Relaxed structures: monolayer ZrSe3 on Ti(10-11)

The learned potential PET-MAD placed the sheet on the contact. DFT then relaxed the sheet and the contact's outer planes.

The sheet on a slab of the contact (Se18Ti32Zr6), relaxed in r2SCAN+rVV10:
56
Lattice="3.7611 5.4483 0 -7.5221 5.4483 0 0 0 29.1542" pbc="T T F"
Ti 0.258 3.04 7.027
Ti -6.324 5.764 7.027
Ti -0.682 5.764 7.027
Ti -1.622 8.488 7.027
Ti -2.527 2.306 7.336
Ti -3.467 5.03 7.336
Ti 2.175 5.03 7.336
Ti -4.407 7.755 7.336
Ti -0.467 1.363 9.137
Ti -1.407 4.087 9.137
Ti -2.347 6.811 9.137
Ti -3.288 9.535 9.137
Ti -4.192 3.354 9.441
Ti 1.45 3.354 9.441
Ti -5.132 6.078 9.441
Ti 0.509 6.078 9.441
Ti -2.132 2.41 11.443
Ti -3.072 5.134 11.443
Ti 2.569 5.134 11.443
Ti -4.012 7.859 11.443
Ti 0.725 1.677 11.627
Ti -5.857 4.401 11.627
Ti -0.215 4.401 11.627
Ti -1.156 7.125 11.627
Ti 0.813 6.123 13.621
Ti -4.796 6.206 13.569
Ti 1.524 3.265 13.663
Ti -3.987 3.451 13.795
Ti -3.167 8.829 13.804
Ti -0.116 0.613 13.862
Ti -1.116 3.246 13.867
Ti -2.024 6.2 13.972
Se -5.687 4.754 15.378
Se 2.166 4.805 15.424
Se -2.421 4.402 15.6
Se -0.233 7.092 15.757
Se -3.749 7.341 15.762
Se 0.096 2.232 15.912
Zr -1.974 6.144 17.591
Zr -5.665 6.317 17.553
Zr 1.884 6.338 17.559
Se -1.855 3.561 18.549
Se 1.884 3.641 18.497
Se -1.884 9.044 18.456
Se -0.017 6.314 19.446
Se -0.001 0.892 19.464
Se -3.816 6.339 19.476
Zr -3.782 3.609 20.538
Zr -3.755 9.082 20.534
Zr 0.017 3.619 20.578
Se -1.889 7.782 22.049
Se -1.89 2.339 22.067
Se -5.641 4.891 22.058
Se -1.894 4.884 22.062
Se 1.898 4.904 22.071
Se -5.623 7.796 22.071

The sheet on a slab of the contact (Se18Ti40Zr6), relaxed in r2SCAN+rVV10:
64
Lattice="3.7611 5.4483 0 -7.5221 5.4483 0 0 0 31.3842" pbc="T T F"
Ti -4.659 4.717 7.018
Ti 0.983 4.717 7.018
Ti -5.599 7.441 7.018
Ti 0.043 7.441 7.018
Ti -0.862 1.259 7.333
Ti -1.802 3.983 7.333
Ti -2.742 6.707 7.333
Ti -3.683 9.431 7.333
Ti 0.258 3.04 9.127
Ti -6.324 5.764 9.127
Ti -0.682 5.764 9.127
Ti -1.622 8.488 9.127
Ti -2.527 2.306 9.447
Ti -3.467 5.03 9.447
Ti 2.175 5.03 9.447
Ti -4.407 7.755 9.447
Ti -0.467 1.363 11.378
Ti -1.407 4.087 11.378
Ti -2.347 6.811 11.378
Ti -3.288 9.535 11.378
Ti -4.192 3.354 11.682
Ti 1.45 3.354 11.682
Ti -5.132 6.078 11.682
Ti 0.509 6.078 11.682
Ti -2.132 2.41 13.659
Ti -3.072 5.134 13.659
Ti 2.569 5.134 13.659
Ti -4.012 7.859 13.659
Ti 0.725 1.677 13.86
Ti -5.857 4.401 13.86
Ti -0.215 4.401 13.86
Ti -1.156 7.125 13.86
Ti 0.801 6.115 15.846
Ti -4.803 6.197 15.791
Ti 1.511 3.242 15.921
Ti -4.003 3.435 16.03
Ti -3.161 8.819 16.023
Ti -0.118 0.608 16.096
Ti -1.129 3.234 16.092
Ti -2.02 6.192 16.204
Se -5.697 4.75 17.606
Se 2.153 4.812 17.655
Se -2.434 4.396 17.826
Se -0.241 7.086 17.985
Se -3.761 7.338 17.978
Se 0.094 2.235 18.139
Zr -1.983 6.14 19.817
Zr -5.668 6.316 19.778
Zr 1.883 6.338 19.793
Se 1.884 3.639 20.724
Se -1.887 9.04 20.683
Se -1.856 3.559 20.777
Se -0.001 0.89 21.692
Se -3.821 6.336 21.703
Se -0.023 6.31 21.671
Zr -3.784 3.605 22.766
Zr 0.017 3.616 22.807
Zr -3.756 9.079 22.763
Se -1.891 2.332 24.291
Se -5.642 4.89 24.285
Se -1.896 4.883 24.288
Se 1.897 4.903 24.298
Se -5.624 7.79 24.297
Se -1.889 7.775 24.275
